Relaxed structures: P63/mcm Zr5Al3C(10-10) on Fm-3m Au(110)

1 cell of Zr5Al3C(10-10) on 4 of Au(110), with [0001] along [1-10]; the film is strained by +3.5% and −0.9% in the plane and −0.9% along its normal. The learned potential PET-MAD placed the film on the substrate, for up to three pairs of terminations. DFT then relaxed up to 6 Å on each side of the interface, with the rest of the substrate held and the rest of the film rigid, and the same atoms of each slab alone.

The interface (12 Al, 32 Au, 4 C and 20 Zr atoms), relaxed in r2SCAN+rVV10:
68
Lattice="5.8147 0 0 0 8.2232 0 0 0 38.4" pbc="T T F"
Au 1.46 2.052 6.939
Au 4.367 2.052 6.939
Au 1.46 6.164 6.939
Au 4.367 6.164 6.939
Au 0.004 4.108 8.198
Au 2.912 4.108 8.198
Au 0.004 8.22 8.198
Au 2.912 8.22 8.198
Au 1.458 2.054 9.782
Au 4.365 2.054 9.782
Au 1.458 6.166 9.782
Au 4.365 6.166 9.782
Au 0.002 0.001 11.196
Au 2.909 0.001 11.196
Au 0.002 4.112 11.196
Au 2.909 4.112 11.196
Au 4.323 6.161 12.541
Au 1.423 6.155 12.584
Au 1.459 2.115 12.672
Au 4.359 2.084 12.657
Au 5.776 4.163 14.195
Au 2.912 4.168 14.26
Au 0.025 1.037 14.801
Au 2.895 1.126 14.851
Au 4.505 6.835 15.082
Au 1.633 6.889 15.141
Au 4.361 2.794 16.527
Au 1.301 4.606 16.625
Au 1.267 1.943 17.237
Au 4.103 5.383 17.374
Au 0.116 7.553 17.422
Au 3.032 8.038 17.393
Al 4.714 1.252 18.602
Al 1.799 6.09 18.644
Zr 2.909 3.475 19.095
Zr 0.007 3.812 19.119
Zr 1.527 0.463 19.939
Zr 4.434 6.873 19.943
Zr 4.406 1.411 21.473
Al 1.463 2.878 21.489
Al 4.347 4.45 21.484
Zr 1.493 5.923 21.482
C 0.064 7.773 21.488
C 2.973 7.786 21.491
Zr 1.492 0.465 23.081
Zr 4.396 6.865 23.082
Zr 0.026 3.665 23.869
Zr 2.934 3.666 23.874
Al 4.387 1.214 24.361
Al 1.477 6.115 24.359
Al 1.475 2 25.741
Al 4.39 5.328 25.747
Zr 0.026 7.776 26.236
Zr 2.933 7.777 26.231
Zr 4.387 2.751 27.002
Zr 1.484 4.576 27.002
Al 4.376 0.346 28.585
Zr 1.48 1.816 28.609
C 0.026 3.662 28.582
C 2.936 3.662 28.585
Zr 4.392 5.509 28.613
Al 1.491 6.981 28.59
Zr 4.388 2.735 30.136
Zr 1.484 4.584 30.135
Zr 0.02 7.775 30.891
Zr 2.944 7.781 30.912
Al 1.474 1.998 31.469
Al 4.388 5.323 31.465

The strained slab of P63/mcm Zr5Al3C(10-10) alone (12 Al, 4 C and 20 Zr atoms), relaxed in r2SCAN+rVV10:
36
Lattice="5.8147 0 0 0 8.2232 0 0 0 25.92" pbc="T T F"
Al 4.366 1.221 6.517
Al 1.453 6.086 6.517
Zr 0.002 3.653 7.085
Zr 2.91 3.653 7.068
Zr 1.457 0.46 7.847
Zr 4.363 6.846 7.847
Zr 4.365 1.381 9.397
Al 1.464 2.851 9.415
Al 4.355 4.455 9.414
Zr 1.454 5.925 9.396
C 0.002 7.765 9.39
C 2.909 7.765 9.391
Zr 1.456 0.447 10.997
Zr 4.362 6.859 10.997
Zr 0.001 3.654 11.778
Zr 2.909 3.654 11.783
Al 4.362 1.203 12.27
Al 1.453 6.104 12.268
Al 1.451 1.988 13.65
Al 4.366 5.317 13.656
Zr 0.002 7.765 14.145
Zr 2.909 7.766 14.14
Zr 4.363 2.74 14.911
Zr 1.459 4.565 14.911
Al 4.351 0.335 16.494
Zr 1.455 1.804 16.518
C 0.001 3.651 16.491
C 2.912 3.65 16.494
Zr 4.367 5.497 16.523
Al 1.467 6.969 16.499
Zr 4.363 2.724 18.045
Zr 1.46 4.572 18.044
Zr 2.92 7.77 18.822
Zr 5.81 7.764 18.8
Al 1.449 1.987 19.378
Al 4.363 5.312 19.374
